Relaxed structures from a DFT study of Mn on Ga's site at the Ga core of the 90° Shockley partial in GaAs (F-43m)

They can include metastable forms and reference structures, such as a clean host or a free molecule. Learned potentials proposed many of the starting structures, and made any amorphous part.

The defect in the dipole's cell (As288Ga287Mn, net moment 4 μB), relaxed in r2SCAN:
576
Lattice="19.6274 -19.6999 0.0151 21.968 19.6999 -0.0305 0 0 16.0337" pbc="T T T"
As 20.443 -16.827 0.029
Ga 22.729 -15.993 0.03
As 15.679 -13.542 0.023
As 22.623 -13.539 0.017
Ga 17.997 -12.717 0.022
Ga 24.899 -12.675 0.007
As 10.983 -10.265 0.03
As 17.967 -10.256 0.012
Ga 13.315 -9.428 0.007
Ga 20.285 -9.436 0.007
As 20.319 -6.977 -0.001
Ga 29.484 -6.219 0.006
Ga 8.633 -6.1 0.025
As 36.213 -3.76 0.008
As 8.582 -3.62 0.031
Ga 3.833 -2.869 0.03
As 38.208 -0.434 -0.015
Ga 1.137 0.417 0.042
As 35.442 2.812 0.016
As 7.634 2.922 0.001
Ga 37.749 3.696 0.007
As 30.601 6.097 0.027
As 16.674 6.151 -0.012
As 23.577 6.163 -0.01
Ga 32.942 6.942 0.01
Ga 18.975 6.974 -0.014
Ga 25.912 6.976 -0.003
As 19.012 9.427 -0.005
As 25.956 9.442 -0.002
Ga 14.433 10.225 0.015
Ga 21.313 10.259 -0.009
Ga 28.285 10.267 0.013
As 21.285 12.716 -0.007
As 28.276 12.742 0.002
Ga 16.68 13.499 -0.004
Ga 23.59 13.54 -0.006
As 23.493 15.997 -0.009
Ga 18.844 16.808 -0.007
As 3.493 -0.416 0.106
Ga 8.062 0.487 0.1
Ga 30.593 3.608 0.071
As 14.402 12.66 0.056
Ga 31.806 -3.007 0.158
As 32.287 -0.656 0.558
Ga 11.095 0.688 1.848
As 12.256 -3.614 1.905
As 28.747 -0.477 1.939
As 34.683 -0.521 1.913
As 14.94 -0.364 1.91
Ga 24.31 0.423 1.915
As 16.986 -16.826 2.03
Ga 19.285 -15.992 2.032
As 19.172 -13.538 2.022
As 26.046 -13.488 1.999
Ga 14.47 -12.758 2.028
Ga 21.473 -12.715 2.019
As 14.467 -10.273 2.018
As 21.437 -10.261 2.009
As 28.307 -10.238 1.986
Ga 30.62 -9.489 1.994
Ga 9.816 -9.408 2.036
Ga 16.799 -9.441 2.017
Ga 23.736 -9.431 2.006
As 30.611 -7.067 1.995
As 16.839 -6.971 2.014
As 23.762 -6.981 1.998
As 9.83 -6.914 2.029
Ga 19.174 -6.154 2.005
Ga 26.065 -6.171 1.992
Ga 12.181 -6.093 1.966
As 5.057 -3.662 2.039
As 19.295 -3.694 2.001
As 26.153 -3.718 1.986
Ga 21.632 -2.86 1.986
Ga 28.458 -2.933 1.992
Ga 35.109 -2.918 2.022
Ga 14.667 -2.805 1.982
As 21.946 -0.412 1.965
Ga 17.308 0.405 1.954
Ga 39.296 0.419 1.995
As 4.251 2.876 2.018
As 17.66 2.855 1.973
As 24.624 2.869 1.972
As 10.907 3.072 1.966
Ga 34.172 3.546 2.026
Ga 19.979 3.69 1.978
Ga 27.005 3.661 1.984
Ga 6.491 3.778 1.998
Ga 13.244 3.796 1.956
As 20.109 6.147 1.989
As 27.084 6.132 1.993
As 34.103 6.055 2.007
As 13.255 6.223 1.994
Ga 29.436 6.931 2.037
Ga 8.698 7.037 1.954
Ga 15.563 6.982 1.995
Ga 22.423 6.983 1.991
As 15.576 9.419 2.013
As 22.47 9.443 1.996
As 29.462 9.421 2.017
Ga 17.866 10.247 1.999
Ga 24.788 10.27 1.999
As 17.831 12.694 2.001
As 24.773 12.734 2
Ga 20.119 13.527 1.997
Ga 27.094 13.571 2.007
As 20.014 15.977 1.991
Ga 22.295 16.813 1.991
As 21.991 19.271 1.999
Ga 32.891 -6.255 2.096
Ga 7.383 -2.791 2.066
Ga 4.707 0.435 2.076
As 31.715 2.747 2.113
As 32.861 -3.829 2.182
As 7.135 -0.322 2.218
Ga 31.023 0.361 2.353
Ga 11.142 -2.846 3.949
As 11.746 -0.434 3.874
Ga 27.626 0.4 3.896
Ga 35.838 0.397 3.891
As 20.446 -16.828 4.034
Ga 22.732 -15.994 4.04
As 15.686 -13.545 4.027
As 22.62 -13.544 4.023
Ga 18.002 -12.72 4.024
Ga 24.905 -12.71 4.02
As 10.981 -10.275 4.034
As 17.974 -10.262 4.015
As 24.864 -10.267 4.009
Ga 27.157 -9.463 3.995
Ga 13.306 -9.41 4.017
Ga 20.289 -9.441 4.012
As 20.325 -6.984 4.003
As 27.158 -7.033 3.995
As 13.328 -6.922 4
Ga 29.469 -6.321 3.996
Ga 22.636 -6.152 3.999
Ga 15.68 -6.12 4.015
Ga 8.668 -6.037 4.041
As 29.466 -3.91 3.979
As 36.244 -3.75 4.02
As 15.772 -3.652 4.016
As 22.75 -3.698 3.988
Ga 3.803 -2.877 4.03
Ga 25.064 -2.875 3.984
Ga 18.144 -2.85 3.998
As 3.49 -0.418 4.026
As 18.417 -0.399 3.994
As 25.324 -0.423 3.96
As 38.197 -0.429 3.993
Ga 1.158 0.419 4.008
Ga 14.073 0.416 4.024
Ga 20.796 0.42 3.972
As 28.144 2.821 4.01
As 35.443 2.841 4.021
As 14.272 2.88 3.969
As 21.122 2.868 3.977
As 7.558 3.011 4.029
Ga 16.576 3.691 3.987
Ga 23.465 3.697 3.975
Ga 37.76 3.697 3.999
Ga 9.808 3.882 4.024
As 16.673 6.144 3.999
As 23.583 6.159 3.988
As 9.833 6.292 3.968
Ga 32.942 6.929 4.013
Ga 12.139 7.033 3.999
Ga 18.975 6.967 3.994
Ga 25.918 6.979 3.992
As 19.009 9.419 3.998
As 25.965 9.45 3.999
As 12.133 9.457 4
Ga 14.442 10.216 4.023
Ga 21.309 10.253 4
Ga 28.297 10.285 4.012
As 21.278 12.708 4.001
As 28.303 12.771 4.009
Ga 16.693 13.505 4.012
Ga 23.581 13.533 4.001
As 23.474 15.988 3.997
Ga 18.871 16.818 3.999
As 8.678 -3.527 4.055
Ga 30.579 3.586 4.108
As 30.597 6.08 4.066
As 14.425 12.644 4.056
Ga 31.683 -3.033 4.192
Ga 8.08 0.632 4.355
As 31.175 -0.631 4.703
Ga 10.276 0.628 5.473
As 28.868 -0.615 5.737
As 34.839 -0.463 5.931
As 10.938 2.953 5.945
As 16.975 -16.829 6.039
Ga 19.279 -15.999 6.04
As 19.167 -13.544 6.031
As 26.038 -13.491 6.041
Ga 14.511 -12.715 6.03
Ga 21.47 -12.721 6.029
As 21.433 -10.266 6.018
As 14.488 -10.247 6.017
As 28.305 -10.23 6.006
Ga 30.613 -9.467 6.021
Ga 9.816 -9.413 6.037
Ga 16.817 -9.432 6.017
Ga 23.731 -9.436 6.011
As 16.854 -6.972 6.003
As 23.756 -6.988 6.004
As 30.61 -7.04 6.023
As 9.827 -6.92 6.042
Ga 19.184 -6.152 6.002
Ga 26.06 -6.19 6
Ga 12.175 -6.081 6.023
As 5.001 -3.708 6.032
As 19.306 -3.695 5.987
As 26.13 -3.746 5.994
As 12.228 -3.591 6.03
Ga 28.434 -3.015 5.962
Ga 21.639 -2.861 5.99
Ga 35.098 -2.926 6.013
Ga 7.301 -2.823 6.044
Ga 14.641 -2.794 6.042
As 21.934 -0.411 5.971
Ga 17.312 0.418 6.042
Ga 24.261 0.439 5.967
Ga 39.333 0.421 5.983
As 4.225 2.877 6.039
As 17.685 2.864 5.995
As 24.602 2.881 5.988
Ga 13.23 3.742 5.983
Ga 20.003 3.69 5.987
Ga 26.967 3.693 5.983
Ga 34.252 3.681 6.04
As 20.115 6.149 5.997
As 34.157 6.145 6.02
As 13.256 6.183 5.987
As 27.07 6.154 6.004
Ga 8.693 7.04 5.989
Ga 15.557 6.975 6.007
Ga 22.429 6.975 5.995
Ga 29.419 6.957 6.04
As 15.576 9.414 6.025
As 22.467 9.433 6.003
As 29.455 9.436 6.023
Ga 17.872 10.234 6.004
Ga 24.783 10.251 6.004
As 17.844 12.678 6.005
As 24.753 12.711 6.005
Ga 20.126 13.53 6.008
Ga 27.067 13.536 6.008
As 20.025 15.983 6.005
Ga 22.308 16.822 6.008
As 22.048 19.285 6.007
Ga 32.907 -6.27 6.073
As 32.878 -3.839 6.137
As 6.75 -0.409 6.128
Ga 4.473 0.415 6.085
As 31.919 2.813 6.131
Ga 6.478 3.769 6.054
As 14.919 -0.339 6.172
Ga 32.589 0.428 6.4
As 10.171 -0.403 7.718
Ga 10.817 -2.796 7.936
As 25.475 -0.414 7.906
Ga 27.876 0.416 7.857
Ga 35.947 0.379 7.912
As 15.684 -13.541 8.04
As 22.622 -13.535 8.037
Ga 18.004 -12.719 8.037
Ga 24.898 -12.668 8.03
As 10.981 -10.264 8.046
As 17.973 -10.259 8.025
As 24.876 -10.226 8.019
Ga 13.315 -9.432 8.024
Ga 20.289 -9.436 8.022
Ga 27.176 -9.412 8.007
As 13.358 -6.958 8.002
As 20.324 -6.976 8.011
As 27.2 -6.971 8.008
Ga 15.705 -6.152 8.01
Ga 29.509 -6.188 8.019
Ga 8.595 -6.132 8.045
Ga 22.638 -6.147 8.007
As 36.237 -3.784 8.007
As 15.831 -3.696 7.994
As 22.757 -3.687 7.996
As 29.567 -3.734 8.007
Ga 18.188 -2.872 7.998
Ga 25.076 -2.856 7.988
As 18.529 -0.427 7.981
As 38.258 -0.433 7.999
Ga 20.844 0.425 7.975
As 35.453 2.819 8.033
As 7.627 2.883 8.021
As 21.132 2.873 7.996
As 28.177 2.854 7.964
As 14.359 3.01 8.003
Ga 23.465 3.708 7.994
Ga 37.765 3.701 8.023
Ga 9.862 3.796 7.959
Ga 16.643 3.759 8.002
As 30.599 6.096 8.039
As 9.836 6.226 7.972
As 16.709 6.193 8.01
As 23.576 6.163 8.005
Ga 32.939 6.946 8.022
Ga 12.136 6.998 7.99
Ga 19.004 6.999 8.005
Ga 25.909 6.971 8.012
As 12.135 9.425 7.995
As 19.023 9.445 8.013
As 25.946 9.432 8.015
Ga 14.434 10.219 8.03
Ga 28.272 10.25 8.028
Ga 21.323 10.265 8.01
As 21.286 12.718 8.014
As 28.248 12.716 8.019
Ga 16.695 13.477 8.005
Ga 23.589 13.538 8.014
As 23.484 15.992 8.015
Ga 18.863 16.802 8.01
As 20.435 -16.829 8.052
Ga 22.716 -15.992 8.051
As 8.506 -3.672 8.052
Ga 3.817 -2.874 8.054
As 3.477 -0.421 8.136
Ga 1.143 0.416 8.082
Ga 7.889 0.402 8.119
Ga 30.59 3.608 8.078
As 14.409 12.655 8.068
Ga 31.883 -3.009 8.2
Ga 13.876 0.629 8.249
As 32.443 -0.622 8.698
Ga 11.651 0.626 9.332
As 34.718 -0.609 9.785
As 12.249 -3.576 9.882
As 28.761 -0.47 9.925
Ga 24.318 0.429 9.928
As 10.974 2.946 9.928
As 19.171 -13.537 10.043
As 26.043 -13.5 10.016
Ga 14.471 -12.758 10.043
Ga 21.473 -12.713 10.038
As 14.468 -10.275 10.033
As 21.437 -10.258 10.026
As 28.302 -10.238 10.002
Ga 30.614 -9.491 10.006
Ga 16.803 -9.449 10.029
Ga 23.736 -9.424 10.023
As 30.606 -7.069 10.01
As 16.846 -6.983 10.022
As 23.764 -6.973 10.014
As 9.834 -6.908 10.04
Ga 19.179 -6.158 10.017
Ga 26.068 -6.161 10.008
Ga 12.182 -6.063 9.97
As 19.307 -3.698 10.011
As 26.157 -3.707 9.996
Ga 35.11 -3.026 10.027
Ga 21.641 -2.857 9.998
Ga 28.465 -2.927 10.004
Ga 14.693 -2.819 9.977
As 15.222 -0.407 9.997
As 21.965 -0.409 9.974
Ga 17.506 0.415 10.01
Ga 39.293 0.424 10.029
As 4.239 2.871 10.037
As 17.714 2.873 10.003
As 24.626 2.875 9.99
Ga 34.155 3.559 10.031
Ga 20.017 3.704 10.006
Ga 27.004 3.664 10
Ga 6.485 3.759 9.992
Ga 13.218 3.834 9.984
As 27.084 6.135 10.01
As 34.1 6.063 10.019
As 20.125 6.159 10.01
As 13.273 6.25 10.008
Ga 29.435 6.936 10.05
Ga 8.693 7.036 9.963
Ga 15.578 6.997 10.015
Ga 22.434 6.988 10.012
As 15.584 9.43 10.03
As 22.473 9.445 10.017
As 29.463 9.425 10.031
Ga 17.874 10.253 10.02
Ga 24.789 10.267 10.02
As 17.835 12.698 10.025
As 24.766 12.728 10.021
Ga 20.123 13.528 10.019
Ga 27.084 13.559 10.029
As 20.015 15.98 10.018
Ga 22.297 16.816 10.019
As 21.993 19.274 10.045
As 16.989 -16.823 10.052
Ga 19.29 -15.99 10.056
Ga 9.818 -9.402 10.053
Ga 32.895 -6.296 10.115
As 5.035 -3.679 10.062
Ga 7.351 -2.807 10.1
Ga 4.66 0.426 10.123
As 31.7 2.765 10.134
As 32.858 -3.87 10.226
As 7.036 -0.351 10.262
Ga 31.018 0.384 10.404
As 11.8 -0.369 11.639
Ga 11.198 -2.756 11.941
Ga 27.637 0.397 11.903
Ga 9.848 3.844 11.933
As 15.675 -13.552 12.045
As 22.62 -13.544 12.044
Ga 17.996 -12.725 12.043
Ga 24.905 -12.712 12.03
As 10.982 -10.271 12.05
As 17.969 -10.265 12.034
As 24.862 -10.268 12.024
Ga 27.155 -9.464 12.011
Ga 13.306 -9.403 12.028
Ga 20.285 -9.442 12.029
As 20.322 -6.984 12.021
As 27.153 -7.034 12.012
As 13.331 -6.914 12.002
Ga 29.465 -6.328 12.014
Ga 15.69 -6.135 12.02
Ga 22.633 -6.15 12.015
As 29.453 -3.916 11.993
As 15.798 -3.676 12.008
As 22.748 -3.694 12.005
Ga 18.169 -2.858 12.011
Ga 25.062 -2.87 11.997
As 18.53 -0.414 12.048
As 25.329 -0.418 11.974
As 38.088 -0.432 11.966
Ga 14.11 0.384 11.99
Ga 20.87 0.422 12.012
Ga 35.695 0.402 11.951
As 28.141 2.823 12.027
As 35.416 2.849 12.024
As 14.285 2.869 11.962
As 21.14 2.874 12.01
As 7.581 3 12.019
Ga 16.577 3.69 12
Ga 23.477 3.703 12.002
Ga 37.754 3.689 12.014
As 16.681 6.145 12.016
As 23.591 6.164 12.011
As 9.842 6.264 11.955
Ga 32.94 6.933 12.032
Ga 12.136 7.042 12.001
Ga 18.979 6.971 12.013
Ga 25.925 6.983 12.014
As 19.012 9.424 12.021
As 12.129 9.462 12.012
As 25.971 9.454 12.019
Ga 14.442 10.206 12.042
Ga 21.311 10.256 12.021
Ga 28.304 10.292 12.029
As 21.279 12.711 12.024
As 28.315 12.778 12.024
Ga 16.689 13.497 12.037
Ga 23.582 13.534 12.023
As 23.476 15.99 12.024
Ga 18.852 16.817 12.015
As 20.449 -16.829 12.06
Ga 22.734 -15.995 12.057
Ga 8.682 -6.018 12.052
As 36.23 -3.755 12.061
As 8.717 -3.507 12.056
Ga 3.808 -2.878 12.059
As 3.5 -0.418 12.099
Ga 1.16 0.418 12.063
Ga 30.566 3.609 12.131
As 30.592 6.096 12.081
As 14.424 12.63 12.082
Ga 31.668 -3.043 12.224
Ga 8.08 0.615 12.324
As 31.136 -0.638 12.698
Ga 10.366 0.704 13.26
As 28.848 -0.632 13.754
As 10.95 2.995 13.917
As 26.047 -13.49 14.049
Ga 14.506 -12.713 14.049
Ga 21.464 -12.723 14.046
As 21.427 -10.268 14.037
As 14.484 -10.244 14.031
As 28.306 -10.245 14.015
Ga 30.611 -9.473 14.037
Ga 16.813 -9.43 14.036
Ga 23.726 -9.44 14.026
As 16.85 -6.969 14.024
As 23.748 -6.992 14.021
As 30.6 -7.05 14.042
Ga 19.182 -6.154 14.024
Ga 26.051 -6.198 14.017
Ga 12.187 -6.068 14.025
As 26.112 -3.753 14.008
As 19.307 -3.698 14.015
As 12.261 -3.581 14.018
Ga 28.414 -3.034 13.981
Ga 21.641 -2.862 14.014
Ga 35.062 -2.919 14.048
Ga 14.677 -2.807 14.022
As 34.753 -0.463 13.996
As 21.958 -0.414 14.023
Ga 17.338 0.408 14.036
Ga 24.284 0.437 14.002
Ga 39.248 0.414 13.991
As 17.668 2.858 14.015
As 24.609 2.881 14.014
Ga 19.99 3.689 14.011
Ga 26.973 3.692 14.008
Ga 6.498 3.775 14.035
Ga 13.25 3.761 13.972
As 20.113 6.147 14.017
As 34.153 6.142 14.036
As 13.257 6.198 13.986
As 27.075 6.155 14.025
Ga 8.706 7.024 13.979
Ga 15.558 6.977 14.019
Ga 22.429 6.977 14.015
As 15.577 9.415 14.045
As 22.471 9.436 14.022
As 29.459 9.445 14.042
Ga 17.869 10.239 14.025
Ga 24.789 10.258 14.023
As 17.837 12.685 14.033
As 24.767 12.719 14.024
Ga 20.119 13.535 14.025
Ga 27.085 13.548 14.024
As 20.013 15.991 14.023
Ga 22.297 16.825 14.025
As 21.988 19.284 14.017
As 16.964 -16.829 14.055
Ga 19.274 -16.001 14.057
As 19.16 -13.546 14.051
Ga 9.821 -9.406 14.056
As 9.841 -6.91 14.052
Ga 32.896 -6.279 14.092
As 5.036 -3.693 14.051
Ga 7.355 -2.831 14.051
As 14.974 -0.373 14.101
Ga 4.556 0.426 14.133
As 31.896 2.829 14.139
As 4.249 2.879 14.053
Ga 34.233 3.675 14.065
Ga 29.421 6.964 14.063
As 32.853 -3.855 14.162
As 6.882 -0.403 14.191
Ga 32.469 0.432 14.42
As 10.693 -0.312 15.71
As 25.49 -0.421 15.937
Ga 27.892 0.41 15.892
Ga 9.858 3.824 15.928
As 24.87 -10.237 16.033
Ga 27.171 -9.435 16.019
As 13.356 -6.953 16.016
As 27.182 -6.997 16.023
Ga 22.635 -6.151 16.028
Ga 15.701 -6.14 16.033
As 29.518 -3.78 16.023
As 15.815 -3.683 16.023
As 22.755 -3.691 16.02
Ga 18.173 -2.871 16.021
Ga 25.076 -2.862 16.013
Ga 10.934 -2.789 15.979
As 18.482 -0.425 16.019
Ga 20.814 0.42 16.009
Ga 35.876 0.353 16.018
Mn 13.537 0.468 15.979
As 14.256 2.888 15.992
As 21.121 2.868 16.015
As 28.183 2.851 15.987
Ga 16.546 3.702 16.009
Ga 23.459 3.706 16.015
As 9.847 6.244 15.984
Ga 12.151 7 16
As 12.137 9.426 16.013
